Relaxed structures: Pm-3n Nb3Au(111) on Fm-3m Au(111)

1 cell of Nb3Au(111) on 7 of Au(111), with [10-1] along [2-31]; the film is strained by +4.5% and +4.5% in the plane and −5.9% along its normal. The learned potential PET-MAD placed the film on the substrate, for up to three pairs of terminations. DFT then relaxed up to 6 Å on each side of the interface, with the rest of the substrate held and the rest of the film rigid, and the same atoms of each slab alone.

The interface (43 Au and 24 Nb atoms), relaxed in r2SCAN+rVV10:
67
Lattice="-1.4537 7.5535 0 -5.8147 -5.0357 0 0 0 35.84" pbc="T T F"
Au -5.813 -3.36 7.005
Au -4.359 -0.842 7.005
Au -1.452 -0.842 7.005
Au -5.813 1.676 7.005
Au -2.906 1.676 7.005
Au -4.359 4.194 7.005
Au -1.452 4.194 7.005
Au -4.361 -2.522 9.432
Au -5.814 -0.004 9.432
Au -2.907 -0.004 9.432
Au -4.361 2.514 9.432
Au -1.454 2.514 9.432
Au -2.907 5.032 9.432
Au -1.453 7.55 9.432
Au -5.815 -1.679 11.804
Au -2.907 -1.679 11.804
Au -4.361 0.839 11.804
Au -1.454 0.839 11.804
Au -5.815 3.357 11.804
Au -2.907 3.357 11.804
Au -1.454 5.875 11.804
Au -1.439 -0.801 14.139
Au -5.784 1.664 14.14
Au -1.483 4.189 14.138
Au -5.77 -3.357 14.201
Au -4.382 -0.869 14.196
Au -2.905 1.687 14.161
Au -4.377 4.247 14.207
Au -5.891 -0.123 16.525
Au -2.961 -0.03 16.513
Au -7.117 2.517 16.528
Au -1.399 2.488 16.524
Au -4.36 2.587 16.523
Au -2.963 5.177 16.527
Au -4.354 -2.509 17.7
Nb -4.454 0.696 18.696
Nb -1.281 0.822 18.701
Nb -2.985 3.524 18.703
Au -1.45 5.875 19.124
Nb -6.201 -1.956 19.775
Nb -2.951 -1.204 19.788
Nb -5.383 3.158 19.774
Au -2.907 1.68 20.818
Nb -5.445 0.133 21.265
Nb -0.297 0.255 21.264
Nb -2.978 4.648 21.27
Au -4.362 -2.517 21.992
Nb -2.509 -0.296 22.727
Nb -4.824 2.322 22.726
Nb -1.392 3.016 22.724
Au -1.454 5.873 23.437
Nb -5.908 -3.838 24.135
Nb -4.735 -0.521 24.14
Nb -3.906 4.359 24.134
Au -2.908 1.681 24.86
Nb -1.868 -1.012 25.618
Nb -5.76 2.119 25.617
Nb -1.104 3.93 25.619
Au -4.364 -2.522 26.038
Nb -4.356 0.25 26.991
Nb -0.955 1.143 26.994
Nb -3.426 3.645 26.993
Au -1.456 5.877 27.713
Nb -6.011 -1.729 28.185
Nb -2.857 -1.485 28.185
Nb -5.688 3.223 28.188
Au -2.915 1.681 28.851

The strained slab of Pm-3n Nb3Au(111) alone (8 Au and 24 Nb atoms), relaxed in r2SCAN+rVV10:
32
Lattice="-1.4537 7.5535 0 -5.8147 -5.0357 0 0 0 24" pbc="T T F"
Nb -4.431 0.785 6.885
Nb -1.357 0.811 6.888
Nb -2.913 3.454 6.884
Au -1.45 5.878 7.29
Nb -6.271 -1.998 8.098
Nb -2.96 -1.111 8.102
Nb -5.297 3.124 8.101
Au -2.903 1.685 9.012
Nb -5.411 0.191 9.431
Nb -0.354 0.259 9.427
Nb -2.945 4.606 9.431
Au -4.36 -2.513 10.248
Nb -2.506 -0.293 10.935
Nb -4.816 2.326 10.937
Nb -1.395 3.016 10.938
Au -1.451 5.878 11.653
Nb -3.902 4.363 12.35
Nb -5.905 -3.833 12.35
Nb -4.731 -0.516 12.355
Au -2.904 1.685 13.075
Nb -1.865 -1.007 13.833
Nb -5.757 2.124 13.833
Nb -1.1 3.935 13.834
Au -4.36 -2.517 14.254
Nb -4.353 0.255 15.206
Nb -0.952 1.148 15.209
Nb -3.422 3.65 15.208
Au -1.452 5.882 15.928
Nb -6.008 -1.725 16.4
Nb -2.854 -1.48 16.401
Nb -5.684 3.228 16.403
Au -2.911 1.686 17.067

The interface (43 Au and 24 Nb atoms), relaxed in r2SCAN+rVV10:
67
Lattice="-1.4537 7.5535 0 -5.8147 -5.0357 0 0 0 35.84" pbc="T T F"
Au -5.813 -3.36 7.112
Au -4.359 -0.842 7.112
Au -1.452 -0.842 7.112
Au -5.813 1.676 7.112
Au -2.906 1.676 7.112
Au -4.359 4.194 7.112
Au -1.452 4.194 7.112
Au -4.361 -2.522 9.539
Au -5.814 -0.004 9.539
Au -2.907 -0.004 9.539
Au -4.361 2.514 9.539
Au -1.454 2.514 9.539
Au -2.907 5.032 9.539
Au -1.453 7.55 9.539
Au -5.815 -1.679 11.91
Au -2.907 -1.679 11.91
Au -4.361 0.839 11.91
Au -1.454 0.839 11.91
Au -5.815 3.357 11.91
Au -2.907 3.357 11.91
Au -1.454 5.875 11.91
Au -4.35 -0.841 14.206
Au -5.939 -3.401 14.263
Au -1.346 -0.93 14.264
Au -2.948 1.727 14.338
Au -5.779 1.811 14.263
Au -1.464 4.13 14.334
Au -4.287 4.213 14.337
Au -4.472 -2.643 16.415
Au -2.735 -0.043 16.418
Au -5.854 0.156 16.413
Au -7.258 2.51 16.905
Au -1.145 2.977 17.642
Au -3.462 5.068 17.65
Au -4.112 2.003 17.655
Au -4.356 -0.849 18.574
Nb -1.768 0.66 19.043
Nb -5.801 3.718 19.037
Nb -1.131 5.67 19.038
Au -2.905 3.35 19.841
Nb -5.854 -2.188 20.459
Nb -2.443 -1.471 20.459
Nb -4.771 1.119 20.459
Au -7.261 2.512 21.197
Nb -2.566 1.377 21.826
Nb -4.784 4.045 21.83
Nb -1.358 4.633 21.825
Au -4.354 -0.846 22.579
Nb -5.395 1.88 23.282
Nb -0.377 1.925 23.281
Nb -2.929 6.255 23.281
Au -2.898 3.353 24.006
Nb -3.978 -2.843 24.703
Nb -6.277 -0.162 24.704
Nb -2.802 0.486 24.708
Au -7.256 2.515 25.417
Nb -4.394 2.077 26.194
Nb -1.039 2.692 26.195
Nb -3.258 5.296 26.191
Au -4.356 -0.842 26.561
Nb -4.421 -3.594 27.563
Nb -1.928 0.473 27.566
Nb -6.705 0.606 27.564
Au -2.893 3.361 28.331
Nb -5.843 -1.752 28.729
Nb -2.798 -1.667 28.726
Nb -4.399 0.924 28.726

The strained slab of Pm-3n Nb3Au(111) alone (8 Au and 24 Nb atoms), relaxed in r2SCAN+rVV10:
32
Lattice="-1.4537 7.5535 0 -5.8147 -5.0357 0 0 0 24" pbc="T T F"
Au -4.357 -0.849 6.905
Nb -1.612 0.811 7.549
Nb -5.749 3.498 7.546
Nb -1.355 5.736 7.547
Au -2.905 3.347 7.987
Nb -5.801 -2.269 8.778
Nb -2.404 -1.391 8.775
Nb -4.866 1.116 8.773
Au -7.264 2.508 9.673
Nb -2.557 1.42 10.124
Nb -4.746 4.011 10.13
Nb -1.408 4.611 10.126
Au -4.357 -0.847 10.917
Nb -5.368 1.868 11.629
Nb -0.387 1.95 11.628
Nb -2.951 6.227 11.631
Au -2.901 3.347 12.341
Nb -3.98 -2.849 13.038
Nb -6.28 -0.168 13.039
Nb -2.805 0.48 13.043
Au -7.259 2.51 13.752
Nb -4.397 2.072 14.529
Nb -1.042 2.687 14.53
Nb -3.26 5.291 14.526
Au -4.359 -0.848 14.896
Nb -4.424 -3.6 15.898
Nb -1.93 0.468 15.901
Nb -6.707 0.601 15.899
Au -2.896 3.355 16.666
Nb -5.845 -1.758 17.064
Nb -2.801 -1.673 17.061
Nb -4.402 0.918 17.061
